Relaxed structures from a DFT study of AlCl3 adsorbed on bare NiAl(110)

They can include metastable forms and reference structures, such as a clean host or a free molecule. Learned potentials proposed many of the starting structures, and made any amorphous part.

A slab (33 Al, 3 Cl and 32 Ni atoms), relaxed in r2SCAN+rVV10 with the first 32 atoms held:
68
Lattice="11.4299 0 0 -5.7149 8.0822 0 0 0 27" pbc="T T F"
Al 1.429 0 5
Al 4.286 0 5
Al 7.144 0 5
Al 10.001 0 5
Ni 0 2.021 5
Ni 2.857 2.021 5
Ni 5.715 2.021 5
Ni 8.572 2.021 5
Al -1.429 4.041 5
Al 1.429 4.041 5
Al 4.286 4.041 5
Al 7.144 4.041 5
Ni -2.857 6.062 5
Ni 0 6.062 5
Ni 2.857 6.062 5
Ni 5.715 6.062 5
Ni 0 0 7.021
Ni 2.857 0 7.021
Ni 5.715 0 7.021
Ni 8.572 0 7.021
Al -1.429 2.021 7.021
Al 1.429 2.021 7.021
Al 4.286 2.021 7.021
Al 7.144 2.021 7.021
Ni -2.857 4.041 7.021
Ni 0 4.041 7.021
Ni 2.857 4.041 7.021
Ni 5.715 4.041 7.021
Al -4.286 6.062 7.021
Al -1.429 6.062 7.021
Al 1.429 6.062 7.021
Al 4.286 6.062 7.021
Al 1.427 0.004 9.023
Al 4.286 0.002 9.038
Al 10.003 0.002 9.039
Ni -0.016 2.038 9.047
Ni 2.861 2.024 9.014
Ni 5.716 2.018 9.006
Ni 8.584 2.021 9.046
Al -1.438 4.043 9.033
Al 1.445 4.042 9.017
Al 4.293 4.042 9.035
Al 7.133 4.044 9.025
Ni -0.016 6.048 9.046
Ni 2.863 6.062 9.01
Ni 5.715 6.067 9.007
Al 1.428 8.08 9.025
Ni -2.846 6.064 9.052
Ni 0.006 0.01 10.924
Ni 8.567 0.007 10.927
Ni 0.011 4.043 10.931
Ni 2.883 4.044 10.931
Ni 5.714 4.042 10.942
Ni 8.543 4.041 10.909
Ni -2.866 8.08 10.927
Ni 0.004 8.077 10.924
Al 1.436 2.019 11.117
Al 4.289 2.011 11.145
Al 7.122 2.018 11.131
Al 1.439 6.065 11.114
Al 4.291 6.074 11.146
Al 7.119 6.069 11.134
Al -1.423 2.018 11.313
Al -1.425 6.069 11.308
Al -0.203 4.048 13.245
Cl -1.483 5.833 13.748
Cl -1.469 2.26 13.761
Cl 1.435 4.069 14.584

A slab (33 Al, 3 Cl and 32 Ni atoms), relaxed in r2SCAN+rVV10 with the first 32 atoms held:
68
Lattice="11.4299 0 0 -5.7149 8.0822 0 0 0 27" pbc="T T F"
Al 1.429 0 5
Al 4.286 0 5
Al 7.144 0 5
Al 10.001 0 5
Ni 0 2.021 5
Ni 2.857 2.021 5
Ni 5.715 2.021 5
Ni 8.572 2.021 5
Al -1.429 4.041 5
Al 1.429 4.041 5
Al 4.286 4.041 5
Al 7.144 4.041 5
Ni -2.857 6.062 5
Ni 0 6.062 5
Ni 2.857 6.062 5
Ni 5.715 6.062 5
Ni 0 0 7.021
Ni 2.857 0 7.021
Ni 5.715 0 7.021
Ni 8.572 0 7.021
Al -1.429 2.021 7.021
Al 1.429 2.021 7.021
Al 4.286 2.021 7.021
Al 7.144 2.021 7.021
Ni -2.857 4.041 7.021
Ni 0 4.041 7.021
Ni 2.857 4.041 7.021
Ni 5.715 4.041 7.021
Al -4.286 6.062 7.021
Al -1.429 6.062 7.021
Al 1.429 6.062 7.021
Al 4.286 6.062 7.021
Al 1.427 0.004 9.025
Al 4.286 0 9.034
Al 10.004 0.004 9.025
Ni 0.001 2.042 9.028
Ni 2.863 2.019 9.008
Ni 5.714 2.018 9.008
Ni 8.567 2.019 9.003
Al -1.44 4.042 9.03
Al 1.441 4.041 9.026
Al 4.295 4.041 9.027
Al 7.135 4.042 9.027
Ni 5.715 6.069 8.997
Al 1.429 8.081 9.037
Ni 0 6.05 9.074
Ni -2.841 6.059 9.063
Ni 2.843 6.059 9.059
Ni 0 0.009 10.926
Ni 2.842 0.003 10.923
Ni 8.591 0.006 10.923
Ni 0.005 4.028 10.941
Ni 2.893 4.033 10.915
Ni 5.715 4.029 10.939
Ni 8.535 4.031 10.917
Ni -0.003 8.071 10.921
Al -1.428 2.024 11.141
Al 1.43 2.022 11.14
Al 4.29 2.006 11.149
Al 7.138 2.006 11.145
Al 4.317 6.065 11.12
Al 7.112 6.067 11.121
Al -1.447 6.07 11.28
Al 1.449 6.07 11.277
Al 0.017 4.312 13.247
Cl -1.678 5.741 13.698
Cl 1.671 5.786 13.702
Cl 0.039 2.756 14.67

A slab (33 Al, 3 Cl and 32 Ni atoms), relaxed in r2SCAN+rVV10 with the first 32 atoms held:
68
Lattice="11.4299 0 0 -5.7149 8.0822 0 0 0 27" pbc="T T F"
Al 1.429 0 5
Al 4.286 0 5
Al 7.144 0 5
Al 10.001 0 5
Ni 0 2.021 5
Ni 2.857 2.021 5
Ni 5.715 2.021 5
Ni 8.572 2.021 5
Al -1.429 4.041 5
Al 1.429 4.041 5
Al 4.286 4.041 5
Al 7.144 4.041 5
Ni -2.857 6.062 5
Ni 0 6.062 5
Ni 2.857 6.062 5
Ni 5.715 6.062 5
Ni 0 0 7.021
Ni 2.857 0 7.021
Ni 5.715 0 7.021
Ni 8.572 0 7.021
Al -1.429 2.021 7.021
Al 1.429 2.021 7.021
Al 4.286 2.021 7.021
Al 7.144 2.021 7.021
Ni -2.857 4.041 7.021
Ni 0 4.041 7.021
Ni 2.857 4.041 7.021
Ni 5.715 4.041 7.021
Al -4.286 6.062 7.021
Al -1.429 6.062 7.021
Al 1.429 6.062 7.021
Al 4.286 6.062 7.021
Al 1.433 0 9.041
Al 4.288 0.007 9.014
Al 7.135 0.011 9.031
Al 10.001 0.015 9.01
Ni 5.711 2.029 9.009
Ni 8.564 2.025 9.009
Al -1.433 4.04 9.04
Al 7.147 4.045 9.026
Al 1.455 4.051 9.048
Ni -0.016 6.048 9.008
Ni -2.855 6.061 9.016
Ni 5.723 6.06 8.991
Ni 0.026 2.042 9.059
Ni 2.842 2.029 9.073
Al 4.27 4.044 9.072
Ni 2.86 6.066 9.053
Ni 2.895 0.002 10.924
Ni 5.691 0.025 10.926
Ni 8.587 0.013 10.923
Ni 11.399 0.006 10.908
Ni 5.753 4.059 10.928
Ni 8.553 4.057 10.938
Ni 0.043 4.072 10.965
Al -1.448 2.049 11.113
Al 4.316 2.029 11.126
Al 7.141 2.023 11.149
Ni 2.838 4.077 11.069
Al -4.28 6.087 11.147
Al 1.381 6.139 11.076
Al 4.325 6.096 11.1
Al -1.423 6.065 11.161
Al 1.411 1.965 11.256
Al 0.789 4.041 13.21
Cl 2.902 4.712 13.532
Cl 1.168 1.864 13.678
Cl -0.438 4.883 14.704

A slab (32 Al and 32 Ni atoms), relaxed in r2SCAN+rVV10 with the first 32 atoms held:
64
Lattice="11.4299 0 0 -5.7149 8.0822 0 0 0 23" pbc="T T F"
Al 1.429 0 5
Al 4.286 0 5
Al 7.144 0 5
Al 10.001 0 5
Ni 0 2.021 5
Ni 2.857 2.021 5
Ni 5.715 2.021 5
Ni 8.572 2.021 5
Al -1.429 4.041 5
Al 1.429 4.041 5
Al 4.286 4.041 5
Al 7.144 4.041 5
Ni -2.857 6.062 5
Ni 0 6.062 5
Ni 2.857 6.062 5
Ni 5.715 6.062 5
Ni 0 0 7.021
Ni 2.857 0 7.021
Ni 5.715 0 7.021
Ni 8.572 0 7.021
Al -1.429 2.021 7.021
Al 1.429 2.021 7.021
Al 4.286 2.021 7.021
Al 7.144 2.021 7.021
Ni -2.857 4.041 7.021
Ni 0 4.041 7.021
Ni 2.857 4.041 7.021
Ni 5.715 4.041 7.021
Al -4.286 6.062 7.021
Al -1.429 6.062 7.021
Al 1.429 6.062 7.021
Al 4.286 6.062 7.021
Al 1.429 0 9.042
Al 4.286 0 9.042
Al 7.144 0 9.042
Al 10.001 0 9.042
Ni 0 2.021 9.014
Ni 2.857 2.021 9.014
Ni 5.715 2.021 9.014
Ni 8.572 2.021 9.014
Al -1.429 4.041 9.042
Al 1.428 4.041 9.042
Al 4.286 4.041 9.042
Al 7.144 4.041 9.042
Ni -2.857 6.062 9.014
Ni 0 6.062 9.014
Ni 2.857 6.062 9.014
Ni 5.715 6.062 9.014
Ni 0 0.001 10.946
Ni 2.857 0 10.946
Ni 5.715 0 10.946
Ni 8.572 0 10.946
Ni -2.858 4.041 10.946
Ni 0 4.041 10.946
Ni 2.858 4.042 10.946
Ni 5.715 4.041 10.946
Al -1.429 2.021 11.142
Al 1.429 2.021 11.142
Al 4.286 2.021 11.141
Al 7.144 2.021 11.142
Al -4.286 6.062 11.142
Al -1.429 6.062 11.142
Al 1.429 6.062 11.142
Al 4.286 6.062 11.141

A slab (33 Al, 3 Cl and 32 Ni atoms), relaxed in rev-vdW-DF2 with the first 32 atoms held:
68
Lattice="11.5225 0 0 -5.7612 8.1476 0 0 0 27.2187" pbc="T T F"
Al 1.441 0 5.04
Al 4.321 0 5.04
Al 7.202 0 5.04
Al 10.082 0 5.04
Ni 0 2.037 5.04
Ni 2.88 2.037 5.04
Ni 5.761 2.037 5.04
Ni 8.641 2.037 5.04
Al -1.441 4.074 5.04
Al 1.441 4.074 5.04
Al 4.321 4.074 5.04
Al 7.202 4.074 5.04
Ni -2.88 6.111 5.04
Ni 0 6.111 5.04
Ni 2.88 6.111 5.04
Ni 5.761 6.111 5.04
Ni 0 0 7.078
Ni 2.88 0 7.078
Ni 5.761 0 7.078
Ni 8.641 0 7.078
Al -1.441 2.037 7.078
Al 1.441 2.037 7.078
Al 4.321 2.037 7.078
Al 7.202 2.037 7.078
Ni -2.88 4.074 7.078
Ni 0 4.074 7.078
Ni 2.88 4.074 7.078
Ni 5.761 4.074 7.078
Al -4.321 6.111 7.078
Al -1.441 6.111 7.078
Al 1.441 6.111 7.078
Al 4.321 6.111 7.078
Al 1.439 0.004 9.098
Al 4.321 -0.001 9.113
Al 10.084 0.003 9.114
Ni 2.885 2.04 9.085
Ni 5.761 2.032 9.076
Ni 8.65 2.037 9.113
Ni -0.014 2.055 9.117
Al -1.449 4.074 9.109
Al 1.457 4.074 9.092
Al 4.33 4.074 9.109
Al 7.189 4.076 9.099
Ni -2.872 6.112 9.119
Ni -0.014 6.095 9.116
Ni 2.887 6.111 9.081
Ni 5.762 6.117 9.077
Al 1.439 8.145 9.1
Ni 0.004 0.009 11.017
Ni 8.636 0.005 11.02
Ni 0.012 4.075 11.025
Ni 2.91 4.077 11.021
Ni 5.759 4.074 11.036
Ni 8.612 4.073 10.997
Ni -2.887 8.145 11.02
Ni 0.002 8.142 11.017
Al 1.448 2.034 11.215
Al 4.324 2.027 11.25
Al 7.181 2.034 11.234
Al 1.45 6.114 11.214
Al 7.179 6.118 11.237
Al 4.327 6.123 11.25
Al 10.084 2.032 11.405
Al -1.441 6.119 11.404
Al -0.183 4.076 13.355
Cl -1.469 2.276 13.869
Cl -1.476 5.874 13.863
Cl 1.472 4.084 14.694

A slab (33 Al, 3 Cl and 32 Ni atoms), relaxed in vdW-DF2 with the first 32 atoms held:
68
Lattice="11.7522 0 0 -5.8761 8.3101 0 0 0 27.7614" pbc="T T F"
Al 1.469 0 5.141
Al 4.407 0 5.141
Al 7.346 0 5.141
Al 10.283 0 5.141
Ni 0 2.078 5.141
Ni 2.938 2.078 5.141
Ni 5.876 2.078 5.141
Ni 8.814 2.078 5.141
Al -1.469 4.155 5.141
Al 1.469 4.155 5.141
Al 4.407 4.155 5.141
Al 7.346 4.155 5.141
Ni -2.938 6.233 5.141
Ni 0 6.233 5.141
Ni 2.938 6.233 5.141
Ni 5.876 6.233 5.141
Ni 0 0 7.219
Ni 2.938 0 7.219
Ni 5.876 0 7.219
Ni 8.814 0 7.219
Al -1.469 2.078 7.219
Al 1.469 2.078 7.219
Al 4.407 2.078 7.219
Al 7.346 2.078 7.219
Ni -2.938 4.155 7.219
Ni 0 4.155 7.219
Ni 2.938 4.155 7.219
Ni 5.876 4.155 7.219
Al -4.407 6.233 7.219
Al -1.469 6.233 7.219
Al 1.469 6.233 7.219
Al 4.407 6.233 7.219
Ni 5.877 2.071 9.246
Ni 2.943 6.232 9.25
Ni 5.877 6.24 9.248
Al 1.468 0.003 9.292
Al 4.406 0 9.3
Al 10.284 0.003 9.301
Ni -0.012 2.097 9.286
Ni 2.941 2.081 9.254
Ni 8.821 2.08 9.273
Al -1.467 4.155 9.311
Al 1.476 4.155 9.298
Al 4.417 4.156 9.298
Al 7.329 4.157 9.288
Ni -2.93 6.23 9.28
Ni -0.013 6.215 9.285
Al 1.469 8.309 9.294
Ni 8.78 4.154 11.223
Ni -0.004 0.009 11.252
Ni 8.817 0.008 11.257
Ni 0.005 4.157 11.322
Ni 2.979 4.158 11.252
Ni 5.874 4.155 11.273
Ni -2.936 8.305 11.258
Ni -0.006 8.303 11.252
Al 1.479 2.07 11.431
Al 1.482 6.24 11.431
Al 4.412 2.068 11.489
Al 7.325 2.073 11.465
Al 4.414 6.244 11.491
Al 7.324 6.241 11.466
Al 10.278 2.067 11.654
Al -1.476 6.247 11.658
Al -0.193 4.159 13.717
Cl -1.467 2.343 14.234
Cl -1.477 5.976 14.223
Cl 1.521 4.171 15.012
